Relaxed structures: Cmcm CaPtO3(011) on Pa-3 MgSe2(100)

2 cells of CaPtO3(011) on 2 of MgSe2(100), with [100] along [010]; the film is strained by +4.8% and +2.5% in the plane and −2.4% along its normal. The learned potential PET-MAD placed the film on the substrate, for up to three pairs of terminations. DFT then relaxed up to 6 Å on each side of the interface, with the rest of the substrate held and the rest of the film rigid, and the same atoms of each slab alone.

The interface (32 Ca, 24 Mg, 96 O, 32 Pt and 48 Se atoms), relaxed in r2SCAN+rVV10:
232
Lattice="6.4411 0 0 0 12.8822 0 0 0 56" pbc="T T F"
Se 5.731 0.814 7.445
Se 3.928 4.031 7.441
Se 5.731 7.255 7.445
Se 3.928 10.472 7.441
Mg 3.337 0.027 8.372
Mg 6.322 3.251 8.372
Mg 3.337 6.468 8.372
Mg 6.322 9.692 8.372
Se 2.534 2.607 8.762
Se 0.686 5.831 8.765
Se 2.534 9.049 8.762
Se 0.686 12.272 8.765
Se 5.732 2.509 10.796
Se 3.929 5.727 10.797
Se 5.732 8.95 10.796
Se 3.929 12.168 10.797
Mg 3.185 3.2 11.389
Mg 0.034 6.424 11.392
Mg 3.185 9.642 11.389
Mg 0.034 12.865 11.392
Se 2.534 0.686 12.116
Se 0.686 3.907 12.116
Se 2.534 7.127 12.116
Se 0.686 10.348 12.116
Se 5.755 0.686 13.965
Se 3.907 3.907 13.965
Se 5.755 7.127 13.965
Se 3.907 10.348 13.965
Mg 3.22 0 14.651
Mg 0 3.22 14.651
Mg 3.22 6.441 14.651
Mg 0 9.662 14.651
Se 2.534 2.534 15.337
Se 0.686 5.755 15.337
Se 2.534 8.976 15.337
Se 0.686 12.196 15.337
Se 5.755 2.534 17.185
Se 3.907 5.755 17.185
Se 5.755 8.976 17.185
Se 3.907 12.196 17.185
Mg 0 0 17.871
Mg 3.22 3.22 17.871
Mg 0 6.441 17.871
Mg 3.22 9.662 17.871
Se 2.534 0.686 18.558
Se 0.686 3.907 18.558
Se 2.534 7.127 18.558
Se 0.686 10.348 18.558
Se 5.754 0.701 20.396
Se 3.903 3.88 20.411
Se 5.754 7.106 20.425
Se 3.921 10.355 20.419
Mg 3.175 6.478 21.017
Mg 3.24 0.034 21.096
Mg 0.038 3.207 21.081
Mg 0.005 9.578 21.13
Se 0.71 12.128 21.651
Se 0.676 5.726 21.808
Se 2.562 2.551 21.852
Se 2.565 9.036 21.867
Se 3.849 5.902 23.463
Se 3.835 12.192 23.715
Se 5.658 2.603 23.755
Se 5.777 8.928 23.809
Mg 6.421 0.065 23.958
Mg 6.35 6.28 24.443
Mg 3.372 9.762 24.642
Se 1.036 3.712 24.735
Se 2.502 7.314 24.868
Se 2.357 0.666 25.003
Se 0.688 10.489 25.023
Mg 3.955 4.429 25.48
O 0.764 2.913 26.457
O 5.498 5.361 26.45
O 3.984 2.778 26.575
O 2.496 5.149 26.662
O 5.449 8.656 26.998
O 2.183 8.658 27.073
Pt 3.821 9.93 27.282
Pt 0.594 9.876 27.395
Ca 3.905 0.209 27.603
Pt 5.582 3.53 27.581
Ca 0.801 6.5 27.641
Ca 3.975 6.907 27.595
Ca 0.721 0.064 27.725
Pt 2.39 3.447 27.654
O 5.434 11.214 27.724
O 2.235 11.164 27.825
O 2.284 1.55 28.449
O 5.59 1.65 28.4
O 0.758 4.29 28.622
O 3.985 4.173 28.675
O 2.341 6.784 29.413
O 5.539 6.78 29.405
O 0.657 9.39 29.422
O 3.923 9.326 29.594
O 3.932 12.761 29.929
O 0.692 12.742 29.981
Ca 2.314 10.666 30.344
Pt 2.315 1.079 30.417
Pt 5.538 1.107 30.405
Pt 0.706 7.584 30.408
Ca 5.488 10.699 30.362
Ca 2.335 4.377 30.483
Ca 5.564 4.374 30.478
Pt 3.932 7.566 30.478
O 0.71 2.311 30.878
O 3.919 2.301 30.878
O 3.944 5.706 31.338
O 0.724 5.775 31.334
O 2.301 8.363 31.457
O 5.557 8.356 31.462
O 0.709 10.886 32.26
O 3.929 10.886 32.26
O 2.319 0.616 32.366
O 5.54 0.616 32.366
O 2.32 4.036 32.803
O 5.54 4.036 32.803
Ca 0.709 1.992 33.275
Ca 3.93 1.992 33.275
Pt 0.709 5.244 33.285
Pt 3.929 5.244 33.285
Ca 0.708 8.491 33.297
Ca 3.929 8.491 33.297
Pt 2.321 11.684 33.285
Pt 5.541 11.684 33.285
O 2.318 6.451 33.767
O 5.538 6.451 33.767
O 2.32 9.872 34.204
O 5.54 9.872 34.204
O 0.71 12.482 34.314
O 3.93 12.482 34.314
O 2.319 2.138 35.136
O 5.54 2.138 35.136
O 0.709 4.75 35.243
O 3.929 4.75 35.243
O 0.71 8.171 35.68
O 3.93 8.171 35.68
Pt 0.71 2.937 36.162
Pt 3.931 2.937 36.162
Ca 2.319 6.126 36.151
Ca 5.54 6.126 36.151
Pt 2.319 9.378 36.161
Pt 5.539 9.378 36.161
Ca 2.318 12.625 36.174
Ca 5.539 12.625 36.174
O 0.708 10.585 36.643
O 3.928 10.585 36.643
O 0.709 1.124 37.08
O 3.93 1.124 37.08
O 2.32 3.734 37.191
O 5.54 3.734 37.191
O 0.709 6.272 38.013
O 3.929 6.272 38.013
O 2.319 8.884 38.119
O 5.54 8.884 38.119
O 2.32 12.305 38.556
O 5.54 12.305 38.556
Pt 0.709 0.63 39.037
Pt 3.929 0.63 39.037
Ca 0.708 3.877 39.05
Ca 3.929 3.877 39.05
Pt 2.321 7.071 39.038
Pt 5.541 7.071 39.038
Ca 0.709 10.261 39.028
Ca 3.93 10.261 39.028
O 2.318 1.837 39.519
O 5.538 1.837 39.519
O 2.32 5.258 39.956
O 5.54 5.258 39.956
O 0.71 7.868 40.067
O 3.93 7.868 40.067
O 2.319 10.406 40.889
O 5.54 10.406 40.889
O 0.709 0.136 40.996
O 3.929 0.136 40.996
O 0.71 3.557 41.432
O 3.93 3.557 41.432
Ca 2.319 1.513 41.904
Ca 5.54 1.513 41.904
Pt 2.319 4.764 41.914
Pt 5.539 4.764 41.914
Ca 2.318 8.012 41.926
Ca 5.539 8.012 41.926
Pt 0.71 11.205 41.914
Pt 3.931 11.205 41.914
O 0.708 5.971 42.396
O 3.928 5.971 42.396
O 0.709 9.392 42.833
O 3.93 9.392 42.833
O 2.32 12.002 42.943
O 5.54 12.002 42.943
O 0.709 1.631 43.798
O 3.929 1.631 43.798
O 2.316 4.25 43.873
O 5.536 4.25 43.873
O 2.318 7.755 44.309
O 5.539 7.755 44.309
Pt 2.32 2.458 44.812
Pt 5.541 2.458 44.812
Ca 0.707 5.643 44.803
Ca 3.927 5.643 44.803
Pt 0.708 8.958 44.772
Pt 3.929 8.958 44.772
Ca 0.708 12.12 44.782
Ca 3.929 12.12 44.782
O 2.318 10.192 45.232
O 5.539 10.192 45.232
O 2.319 0.621 45.718
O 5.539 0.621 45.718
O 0.71 3.271 45.81
O 3.931 3.271 45.81
O 2.318 5.857 46.592
O 5.539 5.857 46.592
O 0.702 8.506 46.723
O 3.923 8.506 46.723
O 0.703 11.814 47.378
O 3.923 11.814 47.378
Ca 2.312 9.777 47.524
Ca 5.533 9.777 47.524
Pt 0.709 6.66 47.648
Pt 3.929 6.66 47.648
Pt 2.312 0.268 47.677
Pt 5.533 0.268 47.677
Ca 2.315 3.691 47.744
Ca 5.536 3.691 47.744
O 0.703 1.407 48.168
O 3.924 1.407 48.168
O 0.706 4.935 48.557
O 3.926 4.935 48.557
O 2.319 7.485 48.572
O 5.54 7.485 48.572

The strained slab of Cmcm CaPtO3(011) alone (32 Ca, 96 O and 32 Pt atoms), relaxed in r2SCAN+rVV10:
160
Lattice="6.4411 0 0 0 12.8822 0 0 0 35.84" pbc="T T F"
O 0.703 2.594 6.963
O 3.923 2.594 6.962
O 2.313 5.132 6.986
O 5.534 5.132 6.986
O 2.311 8.674 7.328
O 5.531 8.673 7.327
Ca 0.703 6.375 7.756
Ca 3.924 6.375 7.756
Pt 2.313 3.399 7.883
Pt 5.533 3.399 7.883
Pt 0.699 9.788 7.857
Pt 3.921 9.788 7.857
Ca 0.702 0.251 7.983
Ca 3.923 0.251 7.983
O 2.311 11.111 8.179
O 5.531 11.111 8.18
O 2.313 1.521 8.787
O 5.533 1.521 8.787
O 0.703 4.196 8.936
O 3.923 4.196 8.936
O 2.313 6.812 9.7
O 5.534 6.812 9.7
O 0.703 9.412 9.858
O 3.924 9.412 9.858
O 0.703 12.73 10.283
O 3.923 12.73 10.283
Pt 2.313 1.078 10.741
Pt 5.534 1.078 10.741
Ca 2.313 4.384 10.706
Ca 5.534 4.384 10.707
Pt 0.703 7.58 10.727
Pt 3.923 7.58 10.727
Ca 2.313 10.804 10.716
Ca 5.534 10.804 10.716
O 0.703 2.291 11.199
O 3.923 2.291 11.199
O 0.703 5.774 11.646
O 3.923 5.774 11.646
O 2.313 8.379 11.759
O 5.534 8.379 11.759
O 0.703 10.91 12.579
O 3.924 10.91 12.579
O 2.313 0.64 12.686
O 5.534 0.64 12.686
O 2.314 4.061 13.122
O 5.534 4.061 13.122
Ca 0.703 2.016 13.594
Ca 3.924 2.016 13.594
Pt 0.703 5.268 13.604
Pt 3.923 5.268 13.604
Ca 0.702 8.515 13.617
Ca 3.922 8.515 13.617
Pt 2.315 11.709 13.604
Pt 5.535 11.709 13.604
O 2.312 6.475 14.086
O 5.532 6.475 14.086
O 2.313 9.896 14.523
O 5.534 9.896 14.523
O 0.704 12.506 14.633
O 3.924 12.506 14.633
O 2.313 2.162 15.455
O 5.534 2.162 15.455
O 0.703 4.774 15.562
O 3.923 4.774 15.562
O 0.704 8.195 15.999
O 3.924 8.195 15.999
Pt 0.704 2.961 16.481
Pt 3.925 2.961 16.481
Ca 2.313 6.151 16.471
Ca 5.534 6.151 16.471
Pt 2.313 9.402 16.48
Pt 5.533 9.402 16.48
Ca 2.312 12.65 16.493
Ca 5.533 12.65 16.493
O 0.702 10.609 16.962
O 3.922 10.609 16.962
O 0.703 1.148 17.399
O 3.924 1.148 17.399
O 2.314 3.758 17.51
O 5.535 3.758 17.51
O 0.703 6.296 18.332
O 3.924 6.296 18.332
O 2.313 8.909 18.438
O 5.534 8.909 18.438
O 2.314 12.329 18.875
O 5.534 12.329 18.875
Ca 0.703 10.285 19.347
Ca 3.924 10.285 19.347
Pt 0.703 0.654 19.357
Pt 3.923 0.654 19.357
Ca 0.702 3.902 19.369
Ca 3.922 3.902 19.369
Pt 2.315 7.095 19.357
Pt 5.535 7.095 19.357
O 2.312 1.861 19.839
O 5.532 1.861 19.839
O 2.313 5.282 20.276
O 5.534 5.282 20.276
O 0.704 7.892 20.386
O 3.924 7.892 20.386
O 2.313 10.431 21.208
O 5.534 10.431 21.208
O 0.703 0.161 21.315
O 3.923 0.161 21.315
O 0.704 3.581 21.752
O 3.924 3.581 21.752
Ca 2.313 1.537 22.223
Ca 5.534 1.537 22.223
Pt 2.313 4.788 22.233
Pt 5.533 4.788 22.233
Ca 2.312 8.036 22.246
Ca 5.533 8.036 22.246
Pt 0.704 11.229 22.234
Pt 3.925 11.229 22.234
O 0.702 5.995 22.715
O 3.922 5.995 22.715
O 0.703 9.417 23.152
O 3.924 9.417 23.152
O 2.314 12.027 23.263
O 5.535 12.027 23.263
O 0.703 1.655 24.118
O 3.923 1.655 24.118
O 2.31 4.274 24.192
O 5.53 4.274 24.192
O 2.312 7.779 24.629
O 5.533 7.779 24.629
Pt 2.314 2.482 25.131
Pt 5.535 2.482 25.131
Ca 0.701 5.667 25.122
Ca 3.921 5.667 25.122
Pt 0.702 8.982 25.091
Pt 3.922 8.982 25.091
Ca 0.702 12.144 25.101
Ca 3.923 12.144 25.101
O 2.312 10.216 25.552
O 5.533 10.216 25.552
O 2.313 0.645 26.037
O 5.533 0.645 26.037
O 0.704 3.296 26.129
O 3.925 3.296 26.129
O 2.312 5.881 26.911
O 5.533 5.881 26.911
O 0.696 8.53 27.042
O 3.917 8.53 27.042
O 0.697 11.838 27.697
O 3.917 11.838 27.697
Ca 2.307 9.801 27.843
Ca 5.527 9.801 27.843
Pt 2.306 0.292 27.997
Pt 5.527 0.292 27.997
Pt 0.703 6.684 27.967
Pt 3.923 6.684 27.967
Ca 2.309 3.715 28.063
Ca 5.53 3.715 28.063
O 0.697 1.431 28.487
O 3.918 1.431 28.487
O 0.7 4.959 28.876
O 3.92 4.959 28.876
O 2.313 7.51 28.891
O 5.534 7.51 28.891
